Relaxed structures: Cu4SnN4

In Cu4SnN4, every Cu atom was replaced by Mn, Fe or Pd. Each began in the structure of Cu4SnN4, and the atoms and the lattice relaxed within its symmetry.

Mn4SnN4 (P-43m), held on the lattice of Cu4SnN4, spin-polarized, relaxed in PBEsol (GPAW) (doubtful):
{"group": "P-43m", "cell": {"a": 4.743}, "sites": [["Mn", "1a", 0, 0, 0], ["Mn", "3d", 0, 0, 0.5], ["N", "4e", 0.2202, 0.2202, 0.2202], ["Sn", "1b", 0.5, 0.5, 0.5]]}
